Relaxed surfaces of InSnO2 (I4mm)

Miller indices refer to the conventional cell with roughly a = 3.9 Å, c = 10.4 Å. A slab's termination, or an adsorbate's site, needn't be the most stable one. Unless it was free, the lattice is the bulk crystal's, which may come from another functional.

A (116) slab (8 In, 16 O and 8 Sn atoms), relaxed in r2SCAN with the first 16 atoms held:
32
Lattice="5.4501 0 0 0 9.8965 0 0 0 25.3583" pbc="T T F"
In 0 6.325 10.242
O 1.363 8.109 10.439
O 4.088 8.109 10.439
Sn 0 9.806 10.509
In 2.725 4.074 11.777
O 1.363 5.858 11.974
O 4.088 5.858 11.974
Sn 2.725 7.555 12.045
In 0 1.823 13.313
O 1.363 3.607 13.51
O 4.088 3.607 13.51
Sn 0 5.304 13.581
In 2.725 9.468 14.849
O 1.363 1.355 15.046
O 4.088 1.355 15.046
Sn 2.725 3.053 15.117
In 0 1.421 7.294
Sn 0 4.691 7.697
O 1.326 3.195 8.141
O 4.124 3.195 8.141
In 2.725 8.808 8.537
O 1.413 0.751 9.33
O 4.037 0.751 9.33
Sn 2.725 2.423 9.329
O 1.308 8.68 16.144
O 4.142 8.68 16.144
In 0 6.909 16.196
Sn 0 0.49 16.656
O 1.454 6.223 17.435
O 3.996 6.223 17.435
Sn 2.725 7.794 17.918
In 2.725 4.519 18.052

A (116) slab (16 In, 32 O and 16 Sn atoms), relaxed in r2SCAN with the first 24 atoms held:
64
Lattice="9.8965 0 0 0 10.9001 0 0 0 26.6971" pbc="T T F"
In 4.074 2.725 11.58
In 4.074 8.175 11.58
O 5.858 1.363 11.777
Sn 7.555 2.725 11.848
O 5.858 4.088 11.777
O 5.858 6.813 11.777
Sn 7.555 8.175 11.848
O 5.858 9.538 11.777
In 1.823 0 13.116
In 1.823 5.45 13.116
O 3.607 1.363 13.313
O 3.607 4.088 13.313
O 3.607 6.813 13.313
O 3.607 9.538 13.313
Sn 5.304 0 13.384
Sn 5.304 5.45 13.384
In 9.468 2.725 14.652
In 9.468 8.175 14.652
O 1.355 1.363 14.849
O 1.355 4.088 14.849
O 1.355 6.813 14.849
O 1.355 9.538 14.849
Sn 3.053 2.725 14.92
Sn 3.053 8.175 14.92
Sn 4.387 0 7.391
O 3.319 1.652 7.964
O 3.319 9.248 7.964
In 8.993 2.749 8.563
In 8.993 8.151 8.563
O 1.092 4.063 9.215
O 1.092 6.837 9.215
Sn 2.356 2.532 9.392
Sn 2.356 8.369 9.392
O 0.75 1.413 9.611
O 0.75 9.487 9.611
In 6.629 5.45 9.802
In 6.407 0 9.949
O 8.191 1.295 10.514
Sn 0.269 5.45 10.508
O 8.191 9.605 10.514
O 8.516 4.098 10.568
O 8.516 6.802 10.568
Sn 9.828 0 10.766
In 6.917 5.45 15.904
In 7.067 0 15.991
O 8.857 1.312 16.144
O 8.658 4.12 16.058
O 8.658 6.78 16.058
O 8.857 9.588 16.144
Sn 0.621 0 16.44
Sn 0.513 5.45 16.464
O 6.329 1.535 17.164
O 6.329 9.366 17.164
O 6.187 4.098 17.35
O 6.187 6.802 17.35
In 4.486 2.58 17.633
In 4.486 8.32 17.633
Sn 7.88 2.794 17.776
Sn 7.88 8.106 17.776
In 3.297 0 18.194
O 3.989 4.103 18.921
O 3.989 6.797 18.921
Sn 5.614 5.45 19.119
In 2.346 5.45 19.601

A (105) slab (14 In, 28 O and 14 Sn atoms), relaxed in r2SCAN with the first 20 atoms held:
56
Lattice="7.7076 0 0 -1.9269 11.1325 0 0 0 27.9012" pbc="T T F"
O 0 5.874 12.043
O 3.854 5.874 12.043
Sn 0 8.051 11.956
Sn 3.854 8.051 11.956
In 1.927 1.954 12.962
In 5.781 1.954 12.962
O 1.927 4.207 13.008
O 5.781 4.207 13.008
Sn 0 4.715 13.887
Sn 3.854 4.715 13.887
O 0 2.539 13.973
O 3.854 2.539 13.973
O 1.927 0.871 14.939
O 5.781 0.871 14.939
In 0 9.751 14.893
In 3.854 9.751 14.893
Sn 0 1.38 15.817
Sn 3.854 1.38 15.817
O 1.927 10.336 15.904
O 5.781 10.336 15.904
In 0.001 1.148 7.617
O 0 3.708 7.831
Sn 1.964 3.78 8.281
Sn 5.743 3.779 8.276
O 1.724 1.876 9.045
O 5.983 1.877 9.046
In 5.782 9.005 9.099
In 1.926 9.118 9.092
O 0 0.011 10.027
O 3.854 0.142 9.972
Sn 1.937 0.512 10.488
Sn 5.771 0.511 10.487
O 0.048 9.501 10.528
O 3.806 9.5 10.525
In 1.915 5.332 10.956
In 5.792 5.331 10.955
O 1.928 7.564 11.287
O 5.78 7.593 11.266
O 5.768 7.007 16.278
In -0.066 6.142 16.47
In 3.857 6.204 16.45
O 0.183 8.417 16.594
O 3.622 8.4 16.558
O 1.878 6.215 17.177
Sn 5.789 8.787 17.496
Sn 1.916 9.035 17.65
O -0.514 4.83 18.035
O 4.077 5.184 18.261
In -0.13 2.722 18.52
O 7.356 0.697 18.571
O 1.879 3.286 18.859
In 3.728 1.958 19.108
Sn 2.123 5.316 19.136
O 5.712 3.092 19.523
Sn 5.733 5.141 19.546
In 4.337 11.079 20.179
